Relaxed structures: I41/amd Sn(101) on P4/mbm Ta3B2(110)

3 cells of Sn(101) on 2 of Ta3B2(110), with [10-1] along [001]; the film is strained by −0.4% and −1.3% in the plane and +1.1% along its normal. The learned potential PET-MAD placed the film on the substrate, for up to three pairs of terminations. DFT then relaxed up to 6 Å on each side of the interface, with the rest of the substrate held and the rest of the film rigid, and the same atoms of each slab alone.

The interface (B24Sn30Ta36), relaxed in r2SCAN+rVV10:
90
Lattice="-6.5604 0 0 -3.2802 -8.7244 0 0 0 40.32" pbc="T T F"
B -6.558 -6.545 7.249
B -3.278 -6.545 7.249
Ta -8.2 -8.062 7.876
Ta -4.92 -8.062 7.876
Ta -8.202 -5.028 7.876
Ta -4.922 -5.028 7.876
B -6.561 -3.115 8.07
B -3.281 -3.115 8.07
B -6.561 -1.245 8.073
B -3.281 -1.245 8.073
B -6.562 -6.545 8.972
B -3.282 -6.545 8.972
Ta -4.92 -2.182 9.408
Ta -1.64 -2.182 9.408
Ta -6.56 -8.711 10.093
Ta -3.28 -8.711 10.093
Ta -6.56 -4.376 10.094
Ta -3.28 -4.376 10.094
Ta -8.201 -6.543 10.745
Ta -4.92 -6.543 10.745
B -6.561 -2.181 11.342
B -3.281 -2.181 11.342
B -6.56 -7.491 12.283
B -3.28 -7.491 12.283
B -6.56 -5.596 12.283
B -3.28 -5.596 12.283
Ta -4.92 -3.729 12.283
Ta -1.64 -3.729 12.283
Ta -4.92 -0.633 12.283
Ta -1.64 -0.633 12.283
B -6.56 -2.181 13.23
B -3.28 -2.181 13.23
Ta -8.2 -6.543 13.83
Ta -4.92 -6.543 13.83
Ta -6.559 -4.364 14.475
Ta -3.279 -4.364 14.475
Ta -3.281 0.001 14.47
Ta 0 0.001 14.471
Ta -4.92 -2.182 15.071
Ta -1.64 -2.182 15.07
B -6.559 -6.538 15.721
B -3.28 -6.539 15.72
B -6.56 -3.165 16.647
B -3.283 -3.164 16.648
B -6.56 -1.203 16.639
B -3.28 -1.201 16.637
Ta -8.198 -8.09 16.652
Ta -4.918 -8.088 16.651
Ta -8.202 -4.997 16.67
Ta -4.92 -4.995 16.672
B -6.558 -6.538 17.612
B -3.28 -6.54 17.612
Ta -4.922 -2.182 18.016
Ta -1.641 -2.182 18.014
Ta -6.562 -0.06 18.911
Ta -3.279 -0.061 18.92
Ta -6.571 -4.297 18.972
Ta -3.272 -4.295 18.978
Ta -8.198 -6.548 19.317
Ta -4.917 -6.539 19.317
Sn -1.631 -1.685 20.886
Sn -4.917 -1.555 20.954
Sn -4.939 -4.469 21.431
Sn -8.192 -4.626 21.512
Sn -6.552 -7.491 21.607
Sn -3.332 -7.532 21.557
Sn -2.185 -1.664 23.9
Sn -8.996 -7.627 24.259
Sn -5.216 -4.633 24.283
Sn -2.299 -4.599 24.436
Sn -6.051 -7.52 24.55
Sn -5.953 -1.797 24.757
Sn -3.797 -7.507 26.845
Sn -7.077 -4.599 26.845
Sn -3.797 -1.691 26.845
Sn -7.431 -7.507 27.542
Sn -4.15 -4.599 27.542
Sn -0.87 -1.691 27.542
Sn -5.273 -7.508 29.694
Sn -1.993 -4.6 29.694
Sn -5.273 -1.692 29.694
Sn -8.9 -7.506 30.362
Sn -5.62 -4.598 30.362
Sn -2.34 -1.69 30.362
Sn -6.662 -7.511 32.446
Sn -3.382 -4.603 32.446
Sn -6.662 -1.695 32.446
Sn -3.75 -7.509 33.081
Sn -7.03 -4.601 33.081
Sn -3.75 -1.693 33.081

The strained slab of I41/amd Sn(101) alone (Sn30), relaxed in r2SCAN+rVV10:
30
Lattice="-6.5604 0 0 -3.2802 -8.7244 0 0 0 25.6" pbc="T T F"
Sn -7.399 -7.519 7.069
Sn -4.12 -4.612 7.067
Sn -0.835 -1.703 7.076
Sn -4.487 -7.522 7.537
Sn -7.768 -4.614 7.537
Sn -4.483 -1.706 7.535
Sn -8.967 -7.486 9.675
Sn -5.686 -4.578 9.674
Sn -2.408 -1.67 9.678
Sn -5.996 -7.481 10.29
Sn -2.715 -4.574 10.29
Sn -5.995 -1.665 10.289
Sn -3.863 -7.486 12.45
Sn -7.143 -4.578 12.45
Sn -3.863 -1.67 12.45
Sn -7.497 -7.487 13.148
Sn -4.216 -4.579 13.148
Sn -0.936 -1.67 13.148
Sn -5.339 -7.487 15.299
Sn -2.059 -4.579 15.299
Sn -5.339 -1.671 15.299
Sn -8.966 -7.486 15.967
Sn -5.686 -4.578 15.967
Sn -2.406 -1.669 15.967
Sn -6.729 -7.49 18.051
Sn -3.448 -4.582 18.051
Sn -6.729 -1.674 18.051
Sn -3.816 -7.489 18.686
Sn -7.097 -4.58 18.686
Sn -3.816 -1.672 18.686

The interface (B24Sn30Ta36), relaxed in r2SCAN+rVV10:
90
Lattice="-6.5604 0 0 -3.2802 -8.7244 0 0 0 40.32" pbc="T T F"
Ta -6.563 -4.41 7.079
Ta -3.283 -4.41 7.079
Ta -4.924 -2.255 7.756
Ta -1.644 -2.255 7.756
B -6.56 -6.448 8.4
B -3.28 -6.448 8.4
Ta -8.199 -8.005 9.075
Ta -4.919 -8.005 9.075
Ta -8.199 -4.967 9.199
Ta -4.919 -4.967 9.199
B -6.563 -3.14 9.158
B -3.283 -3.14 9.158
B -6.562 -1.238 9.168
B -3.281 -1.238 9.168
B -6.561 -6.564 10.165
B -3.281 -6.564 10.165
Ta -4.921 -2.186 10.702
Ta -1.641 -2.186 10.702
Ta -6.56 -8.722 11.284
Ta -3.279 -8.722 11.284
Ta -6.561 -4.357 11.354
Ta -3.281 -4.357 11.354
Ta -8.201 -6.553 11.976
Ta -4.921 -6.553 11.976
B -6.56 -2.181 12.562
B -3.28 -2.181 12.562
B -6.56 -7.491 13.51
B -3.28 -7.491 13.51
B -6.56 -5.596 13.51
B -3.28 -5.596 13.51
Ta -4.92 -3.729 13.51
Ta -1.64 -3.729 13.51
Ta -4.92 -0.633 13.51
Ta -1.64 -0.633 13.51
B -6.56 -2.169 14.444
B -3.28 -2.17 14.444
Ta -8.2 -6.551 15.045
Ta -4.92 -6.553 15.061
Ta -6.555 -8.718 15.723
Ta -3.281 -8.716 15.723
Ta -6.556 -4.36 15.68
Ta -3.281 -4.36 15.681
Ta -4.917 -2.187 16.289
Ta -1.637 -2.186 16.296
B -6.567 -6.552 16.892
B -3.269 -6.549 16.895
Ta -8.194 -4.963 17.837
B -6.544 -1.252 17.831
B -3.287 -1.255 17.83
Ta -8.201 -8.083 17.916
Ta -4.921 -4.984 17.887
B -6.55 -3.125 17.875
B -3.277 -3.124 17.873
Ta -4.917 -8.056 17.965
B -6.55 -6.478 18.672
B -3.283 -6.468 18.677
Ta -1.627 -2.131 19.24
Ta -4.915 -2.148 19.257
Ta -6.525 -4.31 20.089
Ta -3.301 -4.339 20.074
Sn -8.152 -6.528 20.491
Sn -1.636 -0.026 21.148
Sn -5.327 -0.253 21.631
Sn -5.09 -6.035 21.968
Sn -1.731 -2.964 22.039
Sn -4.806 -3.019 22.069
Sn -3.262 -0.153 23.881
Sn -3.216 -5.871 24.265
Sn -6.651 -2.98 24.401
Sn -6.798 -5.971 24.645
Sn -0.376 -0.027 24.924
Sn -3.612 -2.947 24.995
Sn -4.729 -5.876 27.01
Sn -1.449 -2.968 27.01
Sn -4.729 -0.06 27.01
Sn -8.363 -5.877 27.707
Sn -5.082 -2.969 27.707
Sn -1.802 -0.06 27.707
Sn -6.205 -5.877 29.858
Sn -2.925 -2.969 29.858
Sn -6.205 -0.061 29.858
Sn -3.272 -5.876 30.526
Sn -6.552 -2.968 30.526
Sn -3.272 -0.059 30.526
Sn -7.595 -5.88 32.61
Sn -4.314 -2.972 32.61
Sn -1.034 -0.064 32.61
Sn -4.682 -5.878 33.245
Sn -1.402 -2.97 33.245
Sn -4.682 -0.062 33.245

The interface (B24Sn30Ta36), relaxed in r2SCAN+rVV10:
90
Lattice="-6.5604 0 0 -3.2802 -8.7244 0 0 0 40.32" pbc="T T F"
Ta -8.202 -6.539 7.456
Ta -4.921 -6.539 7.456
Ta -6.562 -4.355 7.824
Ta -3.282 -4.355 7.824
Ta -3.282 0 7.824
Ta -0.001 0 7.824
Ta -4.921 -2.181 8.652
Ta -1.641 -2.181 8.652
B -6.562 -6.543 9.157
B -3.282 -6.543 9.157
Ta -8.2 -8.096 10.092
Ta -4.92 -8.096 10.092
Ta -8.201 -4.991 10.095
Ta -4.921 -4.991 10.095
B -6.562 -3.142 10.081
B -3.282 -3.142 10.081
B -6.561 -1.223 10.081
B -3.281 -1.223 10.081
B -6.561 -6.544 11.045
B -3.281 -6.544 11.045
Ta -4.921 -2.181 11.664
Ta -1.641 -2.181 11.664
Ta -6.561 -4.36 12.273
Ta -3.28 -4.36 12.273
Ta -6.56 -0.001 12.271
Ta -3.28 -0.001 12.271
Ta -8.2 -6.543 12.908
Ta -4.92 -6.543 12.908
B -6.56 -2.181 13.508
B -3.28 -2.181 13.508
B -6.561 -7.489 14.453
B -3.281 -7.489 14.454
B -6.56 -5.597 14.453
B -3.28 -5.598 14.454
Ta -4.921 -3.724 14.454
Ta -1.641 -3.725 14.453
Ta -4.92 -0.637 14.452
Ta -1.639 -0.638 14.453
B -6.56 -2.181 15.386
B -3.28 -2.181 15.387
Ta -8.201 -6.543 16.002
Ta -4.92 -6.543 16.006
Ta -6.559 -8.712 16.636
Ta -3.282 -8.712 16.636
Ta -6.56 -4.374 16.636
Ta -3.282 -4.375 16.638
Ta -4.92 -2.181 17.273
Ta -1.641 -2.182 17.275
B -6.561 -6.544 17.83
B -3.28 -6.544 17.848
B -6.557 -3.075 18.681
B -3.28 -3.083 18.694
B -6.562 -1.279 18.692
B -3.28 -1.29 18.682
Ta -8.204 -8.097 18.826
Ta -4.92 -8.095 18.84
Ta -8.199 -4.991 18.826
Ta -4.919 -4.987 18.845
B -6.566 -6.546 19.576
B -3.281 -6.542 19.601
Sn -6.568 -3.648 21.025
Sn -3.301 -0.695 21.026
Sn -3.246 -3.683 21.067
Sn -6.555 -0.674 21.064
Sn -8.164 -6.546 21.426
Sn -4.979 -6.525 21.458
Sn -6.422 -3.737 24.029
Sn -3.139 -0.668 24.035
Sn -3.326 -6.568 24.059
Sn -3.513 -3.608 24.24
Sn -6.779 -0.793 24.235
Sn -6.984 -6.556 24.679
Sn -4.827 -6.536 26.68
Sn -1.546 -3.628 26.68
Sn -4.827 -0.719 26.68
Sn -8.46 -6.536 27.377
Sn -5.18 -3.628 27.377
Sn -1.9 -0.72 27.377
Sn -6.303 -6.537 29.529
Sn -3.023 -3.629 29.529
Sn -6.303 -0.721 29.529
Sn -3.369 -6.536 30.196
Sn -6.649 -3.627 30.196
Sn -3.369 -0.719 30.196
Sn -7.692 -6.54 32.281
Sn -4.412 -3.632 32.281
Sn -1.132 -0.724 32.281
Sn -4.78 -6.538 32.916
Sn -1.5 -3.63 32.916
Sn -4.78 -0.722 32.916
